Relaxed point defects in GeS (Pnma)

Each is one defect in a periodic cell, named by the atoms that it adds and removes. Nearby atoms may have rearranged, and its site needn't be the most stable one. Unless it was free, the lattice is the bulk crystal's, which may come from another functional.

Ti in place of one Ge atom (Ge23S24Ti, charge +2), loosely relaxed in r2SCAN+rVV10:
48
Lattice="0 -3.6045 -8.8481 0 -10.8135 0 -10.5729 0 -4.4241" pbc="T T T"
S -9.028 -11.84 -11.551
S -9.022 -4.367 -11.513
S -8.97 -8.107 -11.223
Ge -6.793 -11.717 -10.541
Ge -6.682 -8.103 -10.489
Ge -6.753 -4.445 -10.486
Ge -1.35 -11.73 -9.354
Ge -1.31 -8.123 -9.348
Ge -1.39 -4.499 -9.32
S -7.119 -9.928 -8.931
S -7.046 -6.269 -8.912
S -7.241 -2.653 -8.946
S -3.678 -11.742 -8.818
S -3.661 -8.133 -8.803
S -3.723 -4.535 -8.778
Ge -9.349 -6.287 -8.206
Ge -9.363 -9.906 -8.115
Ge -9.562 -2.744 -8.133
Ge -3.975 -9.941 -7.233
Ge -3.979 -6.358 -7.208
Ge -4.014 -2.709 -7.211
S -1.648 -9.927 -6.614
S -1.637 -6.311 -6.584
S -8.944 -4.518 -6.649
S -1.691 -2.698 -6.59
S -8.939 -11.57 -6.354
S -8.891 -8.217 -6.411
Ge -6.497 -11.766 -6.072
Ge -6.417 -8.002 -6.055
Ge -6.501 -4.467 -6.121
Ge -1.326 -11.704 -5.025
Ge -1.306 -8.139 -5.009
Ge -1.281 -4.488 -5.05
S -6.629 -9.902 -4.479
S -6.803 -6.238 -4.497
S -6.836 -2.722 -4.486
Ti -8.892 -9.907 -4.435
S -3.619 -11.732 -4.349
S -3.613 -8.138 -4.341
S -3.547 -4.525 -4.336
Ge -9.213 -6.232 -4.067
Ge -9.235 -2.752 -4.029
Ge -3.927 -6.338 -2.75
Ge -3.955 -2.73 -2.776
Ge -3.937 -9.94 -2.734
S -1.63 -9.934 -2.106
S -1.591 -6.33 -2.101
S -1.623 -2.691 -2.074

Ti in place of one Ge atom (Ge23S24Ti, atomic moments summing to 1.5 μB), relaxed in r2SCAN+rVV10:
48
Lattice="0 -3.6045 -8.8481 0 -10.8135 0 -10.5729 0 -4.4241" pbc="T T T"
Ge -9.33 -9.91 -12.633
Ge -9.362 -6.292 -12.628
Ti -9.847 -13.505 -12.469
S -9.032 -11.644 -11.051
S -8.943 -8.099 -11.083
S -9.065 -4.56 -11.037
Ge -6.677 -11.687 -10.575
Ge -6.692 -4.479 -10.585
Ge -6.582 -8.073 -10.515
S -6.906 -2.685 -8.979
S -6.867 -9.892 -8.938
S -6.843 -6.269 -8.92
S -3.49 -11.758 -8.776
S -3.556 -8.131 -8.78
S -3.448 -4.521 -8.8
Ge -9.215 -9.886 -8.41
Ge -9.199 -6.294 -8.396
Ge -9.232 -2.707 -8.381
Ge -3.928 -9.946 -7.2
Ge -3.917 -6.327 -7.213
Ge -3.838 -2.749 -7.219
S -8.956 -11.712 -6.825
S -8.968 -8.092 -6.779
S -8.934 -4.502 -6.777
S -1.476 -2.707 -6.563
S -1.596 -9.899 -6.537
S -1.594 -6.323 -6.543
Ge -6.711 -11.627 -5.978
Ge -6.713 -8.157 -5.959
Ge -6.651 -4.464 -6.042
Ge -1.231 -11.674 -4.949
Ge -1.311 -8.108 -4.924
Ge -1.181 -4.55 -4.948
S -7.458 -9.917 -4.484
S -7.013 -6.273 -4.466
S -7.05 -2.673 -4.47
S -3.607 -11.776 -4.416
S -3.678 -8.114 -4.388
S -3.539 -4.516 -4.317
Ge -4.008 -9.959 -2.836
Ge -3.947 -6.334 -2.756
Ge -3.891 -2.712 -2.75
S -1.649 -9.913 -2.287
S -1.57 -6.35 -2.1
S -1.513 -2.674 -2.11
Ge -1.17 -0.807 -0.655
Ge -1.214 -8.206 -0.649
Ge -1.201 -4.511 -0.515

Ti in place of one Ge atom (Ge23S24Ti, charge -2, atomic moments summing to 1.4 μB), loosely relaxed in r2SCAN+rVV10:
48
Lattice="0 -3.6045 -8.8481 0 -10.8135 0 -10.5729 0 -4.4241" pbc="T T T"
Ge -9.437 -9.889 -12.638
Ge -9.451 -6.311 -12.63
Ti -9.909 -13.514 -12.282
S -8.926 -8.104 -11.057
S -9.072 -11.588 -11.006
S -9.064 -4.627 -10.989
Ge -6.678 -4.486 -10.671
Ge -6.686 -11.682 -10.645
Ge -6.562 -8.08 -10.557
S -6.82 -9.906 -8.967
S -6.805 -6.265 -8.963
S -6.865 -2.691 -9.043
S -3.505 -8.126 -8.813
S -3.316 -11.787 -8.747
S -3.318 -4.429 -8.727
Ge -9.163 -6.304 -8.47
Ge -9.177 -9.892 -8.445
Ge -9.189 -2.705 -8.437
Ge -3.822 -9.952 -7.23
Ge -3.802 -6.307 -7.224
Ge -3.798 -2.689 -7.131
S -8.924 -11.736 -6.87
S -8.927 -8.089 -6.828
S -8.92 -4.503 -6.835
S -1.551 -9.896 -6.502
S -1.569 -6.306 -6.448
S -1.484 -2.73 -6.361
Ge -6.724 -11.611 -5.958
Ge -6.653 -4.482 -6.048
Ge -6.728 -8.188 -5.948
Ge -1.347 -8.1 -4.861
Ge -1.294 -11.686 -4.841
Ge -1.368 -4.556 -4.589
S -7.07 -6.289 -4.487
S -3.773 -4.529 -4.452
S -7.093 -2.685 -4.492
S -3.676 -11.72 -4.418
S -7.542 -9.92 -4.437
S -3.73 -8.147 -4.403
Ge -3.952 -9.94 -2.777
Ge -3.979 -6.327 -2.804
Ge -3.933 -2.735 -2.797
S -1.584 -9.909 -2.35
S -1.666 -6.323 -2.33
S -1.626 -2.729 -2.349
Ge -1.252 -4.519 -0.831
Ge -1.03 -8.521 -0.47
Ge -1.04 -0.456 -0.456

Ti in place of one Ge atom (Ge23S24Ti, charge -4), relaxed in r2SCAN+rVV10:
48
Lattice="0 -3.6045 -8.8481 0 -10.8135 0 -10.5729 0 -4.4241" pbc="T T T"
Ge -9.429 -9.895 -12.622
Ge -9.54 -6.258 -12.619
Ti -9.909 -13.503 -12.199
S -9.075 -11.568 -11.007
S -8.904 -8.092 -11.044
S -9.056 -4.622 -11.004
Ge -6.596 -11.682 -10.696
Ge -6.592 -4.486 -10.742
Ge -6.541 -8.073 -10.567
Ge -0.92 -4.001 -9.197
S -6.809 -2.696 -9.111
S -6.777 -9.921 -8.98
S -6.763 -6.248 -8.978
S -3.534 -8.1 -8.785
S -3.24 -4.416 -8.682
S -3.253 -11.77 -8.646
Ge -9.136 -6.288 -8.55
Ge -9.16 -9.903 -8.523
Ge -9.149 -2.702 -8.493
Ge -3.797 -9.95 -7.166
Ge -3.781 -6.258 -7.176
Ge -3.742 -2.685 -7.047
S -8.923 -11.74 -6.928
S -8.916 -8.076 -6.893
S -8.916 -4.509 -6.885
S -1.547 -9.864 -6.427
S -1.569 -6.314 -6.393
S -1.362 -2.718 -6.314
Ge -6.657 -4.488 -6.104
Ge -6.753 -11.599 -5.979
Ge -6.761 -8.228 -5.953
Ge -1.325 -11.676 -4.771
Ge -1.413 -8.097 -4.744
Ge -1.383 -4.5 -4.564
S -7.167 -2.693 -4.552
S -7.078 -6.293 -4.499
S -3.789 -4.487 -4.482
S -3.7 -11.693 -4.434
S -7.602 -9.927 -4.387
S -3.802 -8.125 -4.435
Ge -4.036 -6.325 -2.831
Ge -3.957 -2.677 -2.806
Ge -4.018 -9.878 -2.646
S -1.67 -9.882 -2.295
S -1.747 -6.337 -2.289
S -1.659 -2.729 -2.347
Ge -1.313 -4.522 -0.819
Ge -0.933 -8.561 -0.394

Ti in place of one Ge atom (Ge23S24Ti, charge -3, atomic moments summing to 0.9 μB), loosely relaxed in r2SCAN+rVV10:
48
Lattice="0 -3.6045 -8.8481 0 -10.8135 0 -10.5729 0 -4.4241" pbc="T T T"
Ge -9.513 -9.901 -12.612
Ge -9.556 -6.307 -12.601
Ti -9.908 -13.512 -12.277
S -9.078 -11.602 -11.015
S -8.916 -8.104 -11.032
S -9.065 -4.615 -11.004
Ge -6.633 -11.693 -10.677
Ge -6.63 -4.497 -10.7
Ge -6.541 -8.09 -10.583
Ge -0.992 -12.086 -9.248
S -6.811 -2.698 -9.074
S -6.791 -9.925 -8.984
S -6.779 -6.267 -8.985
S -3.491 -8.108 -8.806
S -3.254 -11.783 -8.669
S -3.269 -4.411 -8.71
Ge -9.16 -9.9 -8.494
Ge -9.151 -6.296 -8.534
Ge -9.151 -2.715 -8.49
Ge -3.77 -9.935 -7.172
Ge -3.759 -6.279 -7.197
Ge -3.754 -2.69 -7.034
S -8.921 -11.746 -6.915
S -8.935 -8.093 -6.882
S -8.929 -4.509 -6.876
S -1.515 -9.874 -6.449
S -1.54 -6.318 -6.434
S -1.432 -2.733 -6.362
Ge -6.681 -4.494 -6.054
Ge -6.748 -11.628 -5.961
Ge -6.758 -8.201 -5.965
Ge -1.31 -11.683 -4.782
Ge -1.367 -8.087 -4.762
Ge -1.377 -4.54 -4.596
S -3.693 -11.709 -4.464
S -7.133 -6.302 -4.503
S -3.779 -4.521 -4.485
S -7.171 -2.698 -4.504
S -7.592 -9.936 -4.437
S -3.754 -8.15 -4.446
Ge -4.016 -6.353 -2.829
Ge -3.964 -2.705 -2.814
Ge -3.952 -9.932 -2.7
S -1.612 -9.887 -2.363
S -1.658 -2.744 -2.373
S -1.713 -6.324 -2.332
Ge -1.266 -4.528 -0.835
Ge -1.016 -0.459 -0.44

Ti in place of one Ge atom (Ge23S24Ti, charge -1, atomic moments summing to 2 μB), loosely relaxed in r2SCAN+rVV10:
48
Lattice="0 -3.6045 -8.8481 0 -10.8135 0 -10.5729 0 -4.4241" pbc="T T T"
Ge -9.362 -9.91 -12.644
Ge -9.399 -6.292 -12.639
Ti -9.966 -13.517 -12.42
S -8.942 -8.103 -11.083
S -9.081 -11.641 -11.043
S -9.077 -4.582 -11.029
Ge -6.698 -11.7 -10.651
Ge -6.687 -4.486 -10.668
Ge -6.576 -8.077 -10.57
S -6.849 -9.902 -8.992
S -6.82 -6.273 -8.972
S -6.867 -2.7 -9.048
S -3.511 -8.113 -8.775
S -3.391 -4.48 -8.766
S -3.429 -11.772 -8.73
Ge -9.171 -6.294 -8.451
Ge -9.187 -2.721 -8.451
Ge -9.192 -9.892 -8.445
Ge -3.88 -9.935 -7.192
Ge -3.871 -6.308 -7.208
Ge -3.818 -2.733 -7.155
S -8.934 -11.739 -6.888
S -8.947 -8.087 -6.826
S -8.917 -4.509 -6.821
S -1.582 -9.89 -6.488
S -1.585 -6.311 -6.485
S -1.466 -2.72 -6.488
Ge -6.655 -4.484 -6.053
Ge -6.734 -11.604 -5.979
Ge -6.739 -8.202 -5.958
Ge -1.265 -11.677 -4.883
Ge -1.337 -8.104 -4.853
Ge -1.232 -4.551 -4.843
S -7.557 -9.929 -4.458
S -7.043 -6.296 -4.473
S -7.084 -2.68 -4.498
S -3.639 -11.765 -4.409
S -3.713 -8.097 -4.389
S -3.592 -4.509 -4.293
Ge -4.024 -9.941 -2.82
Ge -3.936 -6.334 -2.724
Ge -3.87 -2.694 -2.71
S -1.668 -9.897 -2.305
S -1.573 -6.359 -2.117
S -1.504 -2.655 -2.123
Ge -1.151 -8.273 -0.6
Ge -1.168 -4.509 -0.572
Ge -1.113 -0.722 -0.625

Ti in place of one Ge atom (Ge23S24Ti, charge +1, atomic moments summing to 0.8 μB), loosely relaxed in r2SCAN+rVV10:
48
Lattice="0 -3.6045 -8.8481 0 -10.8135 0 -10.5729 0 -4.4241" pbc="T T T"
Ge -9.351 -9.858 -12.674
Ge -9.385 -6.33 -12.66
Ti -9.783 -13.483 -12.445
S -9.068 -11.641 -11.084
S -8.956 -8.092 -11.08
S -9.085 -4.542 -11.07
Ge -6.687 -11.697 -10.552
Ge -6.696 -4.46 -10.563
Ge -6.575 -8.078 -10.536
Ge -1.222 -8.121 -9.339
S -6.925 -2.678 -8.958
S -6.89 -9.895 -8.944
S -6.839 -6.271 -8.926
S -3.487 -11.771 -8.787
S -3.574 -8.128 -8.785
S -3.455 -4.511 -8.797
Ge -9.227 -9.879 -8.378
Ge -9.19 -6.292 -8.379
Ge -9.26 -2.717 -8.353
Ge -3.917 -9.946 -7.209
Ge -3.919 -6.323 -7.217
Ge -3.832 -2.743 -7.225
S -8.982 -11.716 -6.801
S -8.984 -8.083 -6.76
S -8.938 -4.506 -6.759
S -1.587 -9.893 -6.55
S -1.596 -6.323 -6.558
S -1.447 -2.715 -6.593
Ge -6.741 -11.642 -5.964
Ge -6.649 -4.467 -6.039
Ge -6.725 -8.146 -5.947
Ge -1.208 -11.669 -4.972
Ge -1.15 -4.56 -4.968
Ge -1.303 -8.103 -4.934
S -7.019 -6.28 -4.457
S -7.059 -2.674 -4.458
S -3.575 -11.778 -4.433
S -7.478 -9.917 -4.433
S -3.663 -8.121 -4.39
S -3.504 -4.521 -4.305
Ge -3.973 -9.972 -2.855
Ge -3.927 -6.339 -2.755
Ge -3.873 -2.707 -2.764
S -1.622 -9.923 -2.289
S -1.561 -6.35 -2.086
S -1.508 -2.686 -2.098
Ge -1.223 -8.207 -0.662
Ge -1.188 -0.817 -0.668

Ti in place of one Ge atom (Ge23S24Ti, charge +2), loosely relaxed in HSE06:
48
Lattice="0 -3.6045 -8.8481 0 -10.8135 0 -10.5729 0 -4.4241" pbc="T T T"
S -9.012 -11.859 -11.599
S -9.007 -4.344 -11.557
S -8.958 -8.105 -11.236
Ge -6.805 -11.716 -10.545
Ge -6.687 -8.101 -10.485
Ge -6.772 -4.448 -10.477
Ge -1.344 -11.736 -9.368
Ge -1.31 -8.119 -9.345
Ge -1.39 -4.498 -9.331
S -7.127 -9.929 -8.926
S -7.042 -6.275 -8.895
S -7.244 -2.647 -8.936
S -3.657 -11.751 -8.814
S -3.653 -8.137 -8.8
S -3.71 -4.531 -8.777
Ge -9.342 -6.291 -8.204
Ge -9.353 -9.9 -8.085
Ge -9.541 -2.749 -8.114
Ge -3.975 -9.945 -7.231
Ge -3.967 -6.358 -7.21
Ge -4.007 -2.714 -7.202
S -1.658 -9.926 -6.621
S -1.642 -6.313 -6.584
S -8.942 -4.527 -6.648
S -1.694 -2.695 -6.59
S -8.895 -8.211 -6.395
S -8.94 -11.561 -6.331
Ge -6.517 -11.76 -6.06
Ge -6.515 -4.466 -6.114
Ge -6.444 -8.007 -6.043
Ge -1.284 -4.487 -5.064
Ge -1.335 -11.7 -5.032
Ge -1.316 -8.142 -5.014
Ti -8.85 -9.9 -4.451
S -6.638 -9.906 -4.468
S -6.818 -6.236 -4.498
S -6.846 -2.721 -4.486
S -3.619 -11.732 -4.352
S -3.616 -8.136 -4.349
S -3.531 -4.53 -4.325
Ge -9.22 -6.233 -4.066
Ge -9.24 -2.75 -4.034
Ge -3.943 -2.726 -2.775
Ge -3.943 -9.939 -2.747
Ge -3.926 -6.346 -2.748
S -1.645 -9.935 -2.112
S -1.596 -6.328 -2.095
S -1.622 -2.69 -2.075

Ti in place of one Ge atom (Ge23S24Ti, charge +1, atomic moments summing to 0.8 μB), loosely relaxed in HSE06:
48
Lattice="0 -3.6045 -8.8481 0 -10.8135 0 -10.5729 0 -4.4241" pbc="T T T"
Ge -9.329 -9.871 -12.673
Ge -9.356 -6.325 -12.654
Ti -9.764 -13.483 -12.44
S -9.071 -11.641 -11.083
S -8.949 -8.099 -11.093
S -9.095 -4.543 -11.069
Ge -6.708 -11.691 -10.552
Ge -6.719 -4.46 -10.566
Ge -6.588 -8.072 -10.521
Ge -1.227 -8.117 -9.329
S -6.948 -2.676 -8.96
S -6.905 -9.892 -8.943
S -6.855 -6.263 -8.926
S -3.482 -11.768 -8.79
S -3.571 -8.135 -8.787
S -3.454 -4.517 -8.799
Ge -9.229 -9.88 -8.379
Ge -9.192 -6.29 -8.379
Ge -9.265 -2.717 -8.346
Ge -3.922 -9.948 -7.208
Ge -3.917 -6.332 -7.219
Ge -3.809 -2.746 -7.231
S -8.983 -11.713 -6.799
S -8.983 -8.084 -6.762
S -8.927 -4.505 -6.757
S -1.596 -9.892 -6.561
S -1.602 -6.33 -6.564
S -1.43 -2.709 -6.595
Ge -6.75 -11.635 -5.96
Ge -6.641 -4.465 -6.043
Ge -6.739 -8.143 -5.94
Ge -1.205 -11.662 -4.981
Ge -1.155 -4.564 -4.982
Ge -1.295 -8.108 -4.948
S -7.016 -6.27 -4.457
S -7.054 -2.677 -4.461
S -3.559 -11.782 -4.432
S -7.482 -9.914 -4.438
S -3.646 -8.119 -4.392
S -3.485 -4.523 -4.298
Ge -3.971 -9.972 -2.866
Ge -3.921 -6.345 -2.757
Ge -3.866 -2.707 -2.763
S -1.63 -9.925 -2.292
S -1.558 -6.365 -2.068
S -1.507 -2.667 -2.082
Ge -1.241 -8.226 -0.659
Ge -1.207 -0.804 -0.66

Ti in place of one Ge atom (Ge23S24Ti, atomic moments summing to 1.6 μB), relaxed in HSE06:
48
Lattice="0 -3.6045 -8.8481 0 -10.8135 0 -10.5729 0 -4.4241" pbc="T T T"
Ge -9.316 -9.898 -12.628
Ge -9.35 -6.305 -12.622
Ti -9.826 -13.504 -12.472
S -8.931 -8.098 -11.066
S -9.035 -11.624 -11.041
S -9.062 -4.578 -11.031
Ge -6.696 -11.687 -10.576
Ge -6.705 -4.477 -10.589
Ge -6.575 -8.07 -10.518
Ge -1.207 -8.118 -9.345
S -6.925 -2.686 -8.984
S -6.881 -9.886 -8.944
S -6.856 -6.268 -8.926
S -3.495 -11.767 -8.78
S -3.557 -8.128 -8.785
S -3.446 -4.513 -8.8
Ge -9.208 -9.887 -8.386
Ge -9.192 -6.291 -8.38
Ge -9.236 -2.711 -8.385
Ge -3.921 -9.945 -7.212
Ge -3.913 -6.326 -7.222
Ge -3.84 -2.75 -7.215
S -8.957 -11.728 -6.825
S -8.968 -8.085 -6.771
S -8.935 -4.493 -6.774
S -1.478 -2.704 -6.564
S -1.604 -9.898 -6.532
S -1.604 -6.33 -6.542
Ge -6.718 -11.613 -5.983
Ge -6.715 -8.165 -5.97
Ge -6.662 -4.471 -6.037
Ge -1.176 -4.553 -4.96
Ge -1.232 -11.673 -4.948
Ge -1.302 -8.11 -4.923
S -7.435 -9.909 -4.486
S -7.017 -6.286 -4.466
S -7.058 -2.665 -4.476
S -3.597 -11.774 -4.42
S -3.663 -8.114 -4.397
S -3.517 -4.52 -4.31
Ge -3.999 -9.958 -2.853
Ge -3.937 -6.344 -2.761
Ge -3.874 -2.707 -2.755
S -1.66 -9.912 -2.284
S -1.572 -6.346 -2.09
S -1.51 -2.682 -2.099
Ge -1.243 -8.2 -0.659
Ge -1.194 -0.813 -0.671

Ti in place of one Ge atom (Ge23S24Ti, charge -1, atomic moments summing to 2 μB), loosely relaxed in HSE06:
48
Lattice="0 -3.6045 -8.8481 0 -10.8135 0 -10.5729 0 -4.4241" pbc="T T T"
Ge -9.34 -9.917 -12.634
Ge -9.374 -6.288 -12.625
Ti -9.958 -13.515 -12.407
S -8.935 -8.105 -11.086
S -9.076 -11.627 -11.033
S -9.078 -4.592 -11.018
Ge -6.723 -11.69 -10.651
Ge -6.715 -4.486 -10.669
Ge -6.588 -8.079 -10.548
S -6.902 -2.696 -9.054
S -6.859 -9.906 -8.983
S -6.83 -6.263 -8.973
S -3.514 -8.12 -8.771
S -3.387 -4.493 -8.765
S -3.414 -11.767 -8.733
Ge -9.17 -6.296 -8.451
Ge -9.192 -9.892 -8.445
Ge -9.204 -2.719 -8.448
Ge -3.886 -9.939 -7.193
Ge -3.873 -6.315 -7.209
Ge -3.799 -2.737 -7.174
S -8.933 -11.739 -6.889
S -8.945 -8.087 -6.828
S -8.911 -4.505 -6.824
S -1.59 -9.891 -6.494
S -1.59 -6.311 -6.488
S -1.472 -2.722 -6.479
Ge -6.738 -11.592 -5.97
Ge -6.745 -8.2 -5.958
Ge -6.657 -4.485 -6.047
Ge -1.261 -11.68 -4.895
Ge -1.331 -8.105 -4.87
Ge -1.233 -4.553 -4.844
S -7.541 -9.921 -4.475
S -7.04 -6.295 -4.473
S -7.081 -2.676 -4.499
S -3.624 -11.771 -4.406
S -3.695 -8.096 -4.387
S -3.582 -4.505 -4.293
Ge -4.011 -9.944 -2.834
Ge -3.923 -6.332 -2.729
Ge -3.864 -2.695 -2.708
S -1.669 -9.899 -2.322
S -1.57 -6.374 -2.113
S -1.507 -2.639 -2.111
Ge -1.155 -8.301 -0.604
Ge -1.19 -4.512 -0.582
Ge -1.13 -0.697 -0.623

Ti in place of one Ge atom (Ge23S24Ti, charge -2, atomic moments summing to 1.5 μB), relaxed in HSE06:
48
Lattice="0 -3.6045 -8.8481 0 -10.8135 0 -10.5729 0 -4.4241" pbc="T T T"
Ge -9.404 -9.878 -12.638
Ge -9.428 -6.325 -12.627
Ti -9.897 -13.514 -12.28
S -8.907 -8.105 -11.051
S -9.084 -11.579 -10.996
S -9.08 -4.635 -10.983
Ge -6.716 -4.485 -10.673
Ge -6.722 -11.681 -10.646
Ge -6.556 -8.079 -10.54
S -6.905 -2.691 -9.057
S -6.836 -9.908 -8.968
S -6.822 -6.258 -8.968
S -3.501 -8.122 -8.824
S -3.316 -11.81 -8.737
S -3.314 -4.413 -8.712
Ge -9.167 -6.306 -8.458
Ge -9.182 -9.888 -8.439
Ge -9.21 -2.705 -8.435
Ge -3.808 -9.95 -7.242
Ge -3.785 -6.308 -7.225
Ge -3.789 -2.69 -7.106
S -8.922 -11.732 -6.877
S -8.922 -8.088 -6.825
S -8.911 -4.501 -6.837
S -1.552 -9.899 -6.496
S -1.564 -6.308 -6.439
S -1.487 -2.731 -6.346
Ge -6.73 -11.601 -5.951
Ge -6.651 -4.478 -6.038
Ge -6.729 -8.199 -5.944
Ge -1.341 -8.103 -4.867
Ge -1.287 -11.682 -4.837
Ge -1.37 -4.558 -4.586
S -7.061 -6.294 -4.477
S -3.768 -4.534 -4.467
S -7.087 -2.677 -4.477
S -3.66 -11.708 -4.419
S -7.541 -9.92 -4.444
S -3.714 -8.157 -4.407
Ge -3.92 -9.939 -2.781
Ge -3.976 -6.326 -2.823
Ge -3.933 -2.74 -2.82
S -1.675 -6.31 -2.359
S -1.637 -2.75 -2.377
S -1.555 -9.903 -2.346
Ge -1.253 -4.528 -0.847
Ge -1.057 -8.522 -0.47
Ge -1.067 -0.446 -0.453

Ti in place of one Ge atom (Ge23S24Ti, charge -3, atomic moments summing to 1 μB), relaxed in HSE06:
48
Lattice="0 -3.6045 -8.8481 0 -10.8135 0 -10.5729 0 -4.4241" pbc="T T T"
Ge -9.481 -9.904 -12.602
Ge -9.518 -6.309 -12.592
Ti -9.892 -13.517 -12.271
S -9.074 -11.597 -10.999
S -8.913 -8.107 -11.034
S -9.066 -4.623 -10.985
Ge -6.667 -11.682 -10.671
Ge -6.67 -4.499 -10.694
Ge -6.552 -8.087 -10.572
Ge -1.025 -12.112 -9.259
Ge -1.051 -4.043 -9.274
S -6.85 -2.697 -9.078
S -6.805 -9.919 -8.983
S -6.797 -6.266 -8.985
S -3.493 -8.114 -8.808
S -3.261 -11.796 -8.668
S -3.277 -4.4 -8.703
Ge -9.163 -9.9 -8.495
Ge -9.155 -6.302 -8.522
Ge -9.172 -2.706 -8.487
Ge -3.765 -9.939 -7.172
Ge -3.75 -6.288 -7.197
Ge -3.75 -2.683 -7.024
S -8.915 -11.737 -6.92
S -8.927 -8.094 -6.88
S -8.92 -4.502 -6.885
S -1.518 -9.891 -6.446
S -1.539 -6.309 -6.426
S -1.443 -2.737 -6.354
Ge -6.739 -11.618 -5.963
Ge -6.755 -8.203 -5.961
Ge -6.681 -4.487 -6.045
Ge -1.308 -11.692 -4.789
Ge -1.368 -8.095 -4.794
Ge -1.385 -4.539 -4.592
S -3.681 -11.705 -4.456
S -7.567 -9.933 -4.456
S -7.127 -6.303 -4.499
S -3.779 -4.522 -4.497
S -7.162 -2.685 -4.5
S -3.741 -8.158 -4.441
Ge -3.997 -6.341 -2.842
Ge -3.949 -2.714 -2.827
Ge -3.918 -9.93 -2.705
S -1.586 -9.89 -2.366
S -1.708 -6.328 -2.353
S -1.66 -2.741 -2.382
Ge -1.28 -4.53 -0.86

Ti in place of one Ge atom (Ge23S24Ti, charge -4), loosely relaxed in HSE06:
48
Lattice="0 -3.6045 -8.8481 0 -10.8135 0 -10.5729 0 -4.4241" pbc="T T T"
Ge -9.429 -9.887 -12.61
Ge -9.536 -6.273 -12.612
Ti -9.919 -13.506 -12.206
S -9.089 -11.577 -11.009
S -8.895 -8.092 -11.033
S -9.071 -4.617 -11.014
Ge -6.635 -11.68 -10.7
Ge -6.635 -4.486 -10.737
Ge -6.542 -8.075 -10.566
Ge -0.909 -4.001 -9.195
S -6.829 -2.694 -9.119
S -6.789 -9.922 -8.989
S -6.772 -6.245 -8.988
S -3.527 -8.101 -8.779
S -3.213 -4.402 -8.666
S -3.224 -11.796 -8.628
Ge -9.132 -6.285 -8.552
Ge -9.161 -9.903 -8.529
Ge -9.161 -2.699 -8.507
Ge -3.785 -9.964 -7.169
Ge -3.77 -6.25 -7.176
Ge -3.717 -2.69 -7.026
S -8.912 -11.737 -6.942
S -8.908 -8.078 -6.905
S -8.902 -4.502 -6.896
S -1.547 -9.865 -6.413
S -1.568 -6.318 -6.385
S -1.354 -2.714 -6.314
Ge -6.661 -4.489 -6.078
Ge -6.757 -11.574 -5.965
Ge -6.768 -8.236 -5.941
Ge -1.327 -11.676 -4.769
Ge -1.419 -8.099 -4.745
Ge -1.384 -4.5 -4.581
S -7.092 -6.302 -4.494
S -3.778 -4.483 -4.483
S -7.177 -2.673 -4.547
S -3.69 -11.687 -4.424
S -7.619 -9.928 -4.381
S -3.798 -8.138 -4.431
Ge -4.029 -6.32 -2.846
Ge -3.961 -2.679 -2.812
Ge -3.986 -9.884 -2.64
S -1.672 -2.737 -2.366
S -1.654 -9.877 -2.292
S -1.754 -6.335 -2.306
Ge -1.324 -4.529 -0.842
Ge -0.919 -8.551 -0.392
